Relaxed point defects in Zn5Se4S (R3m)

Each is one defect in a periodic cell, named by the atoms that it adds and removes. Nearby atoms may have rearranged, and its site needn't be the most stable one. Unless it was free, the lattice is the bulk crystal's, which may come from another functional.

Cu in place of one Zn atom (CuS7Se28Zn34, charge -1), relaxed in r2SCAN:
70
Lattice="-7.9344 -6.8714 0 1.9836 -10.3071 0 0 -2.2905 16.1998" pbc="T T T"
S -5.951 -14.885 0.702
S -3.971 -11.458 0.702
S 0.001 -11.453 0.697
S -5.95 -8.014 0.701
S -1.985 -8.024 0.703
S -3.958 -4.583 0.701
S 0.004 -4.585 0.704
Zn -5.951 -14.889 3.024
Zn -3.966 -11.452 3.024
Zn -0.001 -11.447 3.023
Zn -5.955 -8.016 3.025
Zn -1.988 -8.011 3.026
Zn -3.969 -4.579 3.024
Zn 0.003 -4.585 3.025
Se -5.944 -12.601 3.878
Se -1.978 -12.598 3.877
Se -3.967 -9.163 3.882
Se 0.001 -9.161 3.879
Se -5.947 -5.729 3.881
Se -1.983 -5.726 3.881
Se 0.001 -2.293 3.877
Zn -3.973 -16.035 6.331
Zn -5.948 -12.601 6.328
Zn -1.986 -12.591 6.329
Zn -3.972 -9.16 6.333
Zn -0.002 -9.159 6.33
Zn -1.986 -5.721 6.331
Zn -0.004 -2.291 6.328
Se -5.95 -17.184 7.164
Se -3.961 -13.743 7.164
Se -5.95 -10.31 7.17
Se -1.983 -10.306 7.174
Se -3.965 -6.874 7.171
Se 0.001 -6.871 7.162
Se -1.984 -3.434 7.173
Zn -5.953 -17.13 9.637
Zn -4.006 -13.754 9.635
Zn -5.959 -10.308 9.637
Zn -1.984 -10.297 9.639
Zn -3.973 -6.869 9.638
Zn 0.034 -6.883 9.633
Zn -1.989 -3.429 9.64
Se -5.949 -14.882 10.491
Se -1.99 -14.885 10.463
Se -3.964 -11.452 10.463
Se 0.006 -11.448 10.464
Se -5.957 -8.016 10.462
Se -1.977 -8.008 10.466
Se -0.002 -4.583 10.468
Cu -5.952 -14.878 12.898
Zn -2.015 -14.915 12.934
Zn -4 -11.462 12.935
Zn -0.018 -11.415 12.936
Zn -5.951 -7.975 12.936
Zn -1.95 -8.037 12.94
Zn 0.04 -4.587 12.941
Se -4.001 -16.015 13.732
Se -5.943 -12.633 13.731
Se -1.987 -12.607 13.742
Se -3.967 -9.159 13.747
Se 0.038 -9.147 13.73
Se -1.974 -5.725 13.741
Se -0.004 -2.283 13.744
Zn -3.965 -16.039 16.148
Zn -5.952 -12.59 16.146
Zn -0.007 -9.162 16.146
Zn -5.947 -19.457 16.191
Zn -2 -12.604 16.188
Zn -3.968 -9.164 16.194
Zn -1.975 -5.733 16.188

Cu in place of one Zn atom (CuS7Se28Zn34, charge +1, atomic moments summing to 1.5 μB), relaxed in r2SCAN:
70
Lattice="-7.9344 -6.8714 0 1.9836 -10.3071 0 0 -2.2905 16.1998" pbc="T T T"
Zn -5.951 -17.174 0.005
Zn -3.971 -13.743 0.008
Zn -5.952 -10.31 0.008
Zn -1.985 -10.306 0.011
Zn -0.003 -6.869 0.018
Zn -1.989 -3.434 0.017
S -5.951 -14.889 0.701
S -3.966 -11.456 0.697
S 0.002 -11.451 0.702
S -5.949 -8.02 0.697
S -1.986 -8.017 0.705
S -3.97 -4.588 0.703
S 0 -4.58 0.707
Zn -5.957 -14.892 3.031
Zn -3.968 -11.46 3.032
Zn -0.003 -11.449 3.033
Zn -5.953 -8.02 3.029
Zn -1.987 -8.01 3.038
Zn -3.975 -4.58 3.035
Zn 0.003 -4.58 3.038
Se -5.949 -12.602 3.882
Se -1.98 -12.601 3.884
Se -3.965 -9.167 3.877
Se 0.005 -9.167 3.911
Se -5.958 -5.736 3.899
Se -1.983 -5.724 3.883
Se 0.001 -2.283 3.899
Zn -3.963 -16.041 6.339
Zn -5.948 -12.606 6.323
Zn -1.987 -12.602 6.326
Zn -3.963 -9.158 6.318
Zn -1.974 -5.723 6.322
Zn 0.006 -2.3 6.34
Zn 0.003 -9.17 6.361
Se -5.938 -17.193 7.247
Se -3.97 -13.749 7.178
Se -5.939 -10.313 7.168
Se -1.989 -10.316 7.178
Se -3.954 -6.873 7.168
Se 0.004 -6.873 7.181
Se -1.984 -3.435 7.175
Zn -3.974 -13.773 9.619
Zn -5.944 -10.309 9.606
Zn -2.004 -10.316 9.623
Zn -3.943 -6.867 9.606
Zn -0.004 -6.867 9.626
Zn -1.972 -3.421 9.616
Cu -5.94 -17.188 9.655
Se -5.974 -14.926 10.44
Se 0.009 -11.417 10.429
Se -5.946 -8.001 10.401
Se -1.972 -14.88 10.464
Se -3.982 -11.479 10.462
Se -1.982 -8.024 10.466
Se 0.007 -4.57 10.465
Zn -5.961 -14.895 12.908
Zn -1.979 -14.885 12.914
Zn -3.971 -11.456 12.909
Zn -0.002 -11.442 12.899
Zn -5.962 -8.01 12.878
Zn -1.985 -8.009 12.914
Zn -0.003 -4.58 12.915
Se -3.966 -16.038 13.734
Se -5.95 -12.605 13.74
Se -1.978 -12.596 13.741
Se -3.974 -9.162 13.726
Se 0.002 -2.287 13.736
Se -0.003 -9.162 13.751
Se -1.981 -5.725 13.756
Zn -3.974 -9.161 16.196

Cu in place of one Zn atom (CuS7Se28Zn34, charge +3, atomic moments summing to 1.5 μB), relaxed in r2SCAN:
70
Lattice="-7.9344 -6.8714 0 1.9836 -10.3071 0 0 -2.2905 16.1998" pbc="T T T"
Zn -3.974 -13.748 0.022
Zn -5.954 -10.318 0.019
Zn -1.985 -10.304 0.016
Zn 1.977 -10.309 0.019
Zn -3.976 -6.872 0.007
Zn -0.002 -6.871 0.025
Zn -1.99 -3.435 0.021
S -5.955 -14.894 0.704
S -3.965 -11.459 0.695
S -0.005 -11.454 0.703
S -5.952 -8.027 0.695
S -1.987 -8.018 0.706
S -3.97 -4.59 0.703
S -0.005 -4.585 0.714
Zn -5.95 -14.889 3.026
Zn -3.957 -11.459 3.019
Zn 0.001 -11.451 3.02
Zn -5.949 -8.016 3.016
Zn -1.982 -8.012 3.028
Zn -3.967 -4.581 3.021
Zn 0.012 -4.58 3.037
Se -5.947 -12.593 3.89
Se -1.982 -12.599 3.888
Se -3.969 -9.162 3.878
Se 0.003 -9.162 3.904
Se -5.957 -5.73 3.904
Se -1.986 -5.722 3.89
Se -0.002 -2.275 3.905
Zn -3.96 -16.032 6.335
Zn -5.941 -12.6 6.324
Zn -1.982 -12.598 6.318
Zn -0.008 -9.161 6.337
Zn -3.956 -9.15 6.31
Zn -1.969 -5.724 6.319
Zn 0.006 -2.288 6.338
Se -5.953 -17.165 7.247
Se -3.969 -13.741 7.176
Se -5.939 -10.296 7.162
Se -1.989 -10.313 7.176
Se -3.959 -6.865 7.169
Se 0.008 -6.87 7.178
Se -1.983 -3.432 7.17
Cu -5.962 -17.188 9.646
Zn -3.956 -13.754 9.608
Zn -5.954 -10.305 9.596
Zn -1.995 -10.323 9.613
Zn -3.944 -6.865 9.604
Zn -0.009 -6.89 9.612
Zn -1.968 -3.452 9.604
Se -5.945 -14.929 10.439
Se 0.016 -11.446 10.437
Se -5.968 -7.975 10.425
Se -1.979 -14.877 10.463
Se -3.989 -11.456 10.467
Se -1.99 -8.031 10.471
Se 0.014 -4.588 10.47
Zn -5.951 -14.909 12.918
Zn -1.974 -14.887 12.91
Zn -3.971 -11.459 12.91
Zn 0.004 -11.454 12.91
Zn -5.96 -8.012 12.896
Zn -1.987 -8.013 12.917
Zn -0.005 -4.586 12.92
Se -3.958 -16.037 13.744
Se -5.954 -12.613 13.739
Se -1.985 -12.598 13.739
Se -3.977 -9.166 13.733
Se -0.006 -9.168 13.746
Se 0.003 -2.292 13.744
Se -1.986 -5.728 13.758

Cu in place of one Zn atom (CuS7Se28Zn34, atomic moments summing to 0.8 μB), relaxed in r2SCAN:
70
Lattice="-7.9344 -6.8714 0 1.9836 -10.3071 0 0 -2.2905 16.1998" pbc="T T T"
Zn -5.949 -17.171 0.002
Zn -3.967 -13.741 0.006
Zn -5.953 -10.307 0.007
Zn -1.985 -10.304 0.012
Zn -3.969 -6.873 0.003
Zn -0.002 -6.869 0.015
Zn -1.986 -3.432 0.011
S -5.949 -14.885 0.703
S -3.965 -11.453 0.704
S 0.003 -11.45 0.702
S -5.949 -8.019 0.698
S -1.983 -8.015 0.706
S -3.964 -4.584 0.704
S 0 -4.581 0.707
Zn -5.957 -14.892 3.035
Zn -3.969 -11.452 3.038
Zn -0.004 -11.448 3.036
Zn -5.954 -8.018 3.033
Zn -1.988 -8.009 3.038
Zn -3.971 -4.578 3.038
Zn 0.003 -4.581 3.038
Se -5.948 -12.601 3.882
Se -1.983 -12.599 3.886
Se -3.967 -9.162 3.883
Se -0.003 -9.161 3.884
Se -5.951 -5.731 3.88
Se -1.982 -5.722 3.885
Se 0.001 -2.29 3.877
Zn -3.986 -16.053 6.329
Zn -5.955 -12.597 6.332
Zn -1.99 -12.598 6.338
Zn -3.966 -9.155 6.333
Zn 0.016 -9.177 6.338
Zn -1.978 -5.72 6.334
Zn 0.007 -2.264 6.323
Se -5.953 -17.18 7.199
Se -3.976 -13.753 7.171
Se -5.949 -10.303 7.17
Se -1.988 -10.31 7.177
Se -3.963 -6.866 7.172
Se 0.001 -6.875 7.176
Se -1.975 -3.426 7.169
Cu -5.946 -17.178 9.617
Zn -3.99 -13.791 9.618
Zn -5.936 -10.272 9.62
Zn -1.989 -10.324 9.628
Zn -3.965 -6.877 9.621
Zn 0.007 -6.874 9.626
Zn -1.961 -3.395 9.615
Se -5.978 -14.943 10.473
Se -1.964 -14.872 10.46
Se -3.981 -11.487 10.459
Se 0.026 -11.4 10.461
Se -5.961 -7.981 10.453
Se -1.983 -8.024 10.464
Se 0.016 -4.569 10.461
Zn -5.955 -14.89 12.912
Zn -1.985 -14.882 12.912
Zn -3.97 -11.451 12.911
Zn 0.001 -11.439 12.902
Zn -5.948 -8.014 12.885
Zn -1.984 -8.014 12.914
Zn -0.001 -4.571 12.914
Se -5.95 -12.6 13.749
Se -1.977 -12.594 13.749
Se -3.967 -9.163 13.747
Se 0.004 -2.285 13.748
Se -3.961 -16.035 13.75
Se 0.001 -9.158 13.761
Se -1.98 -5.724 13.752

Cu in place of one Zn atom (CuS7Se28Zn34, charge +2, atomic moments summing to 0.8 μB), relaxed in r2SCAN:
70
Lattice="-7.9344 -6.8714 0 1.9836 -10.3071 0 0 -2.2905 16.1998" pbc="T T T"
Zn -3.973 -13.743 0.013
Zn -5.953 -10.312 0.016
Zn -1.986 -10.304 0.018
Zn 1.981 -10.304 0.01
Zn -3.975 -6.871 0.002
Zn -0.002 -6.867 0.023
Zn -1.988 -3.433 0.021
S -5.953 -14.891 0.702
S -3.966 -11.457 0.698
S -0.001 -11.449 0.703
S -5.951 -8.021 0.694
S -1.985 -8.015 0.705
S -3.97 -4.587 0.7
S -0.002 -4.58 0.711
Zn -5.955 -14.893 3.027
Zn -3.964 -11.463 3.026
Zn -0.003 -11.45 3.028
Zn -5.953 -8.021 3.019
Zn -1.986 -8.011 3.032
Zn -3.973 -4.583 3.026
Zn 0.007 -4.583 3.035
Se -5.951 -12.6 3.888
Se -1.983 -12.603 3.887
Se -3.968 -9.166 3.877
Se 0.002 -9.164 3.915
Se -5.959 -5.734 3.897
Se -1.984 -5.722 3.886
Se -0.002 -2.282 3.897
Zn -3.96 -16.044 6.329
Zn -5.945 -12.612 6.321
Zn -1.983 -12.606 6.321
Zn -3.96 -9.159 6.308
Zn -1.968 -5.727 6.317
Zn 0.013 -2.304 6.328
Zn 0.009 -9.178 6.359
Se -5.933 -17.198 7.248
Se -3.972 -13.751 7.177
Se -5.939 -10.312 7.165
Se -1.992 -10.317 7.18
Se -3.955 -6.87 7.167
Se 0.004 -6.876 7.185
Se -1.981 -3.435 7.174
Cu -5.951 -17.178 9.65
Zn -3.973 -13.776 9.612
Zn -5.941 -10.304 9.597
Zn -2.001 -10.319 9.621
Zn -3.943 -6.863 9.599
Zn -0.001 -6.871 9.626
Zn -1.965 -3.418 9.608
Se 0.013 -11.416 10.444
Se -5.96 -7.99 10.403
Se -5.971 -14.927 10.457
Se -1.973 -14.873 10.462
Se -3.986 -11.478 10.463
Se -1.987 -8.022 10.466
Se 0.009 -4.569 10.465
Zn -5.959 -14.894 12.92
Zn -1.975 -14.884 12.913
Zn -3.972 -11.459 12.911
Zn -0.004 -11.445 12.908
Zn -5.962 -8.008 12.88
Zn -1.985 -8.01 12.915
Zn -0.002 -4.58 12.916
Se -3.963 -16.035 13.737
Se -5.953 -12.602 13.747
Se -1.983 -12.596 13.745
Se -3.976 -9.163 13.727
Se 0.002 -2.285 13.737
Se -0.006 -9.161 13.755
Se -1.981 -5.723 13.756
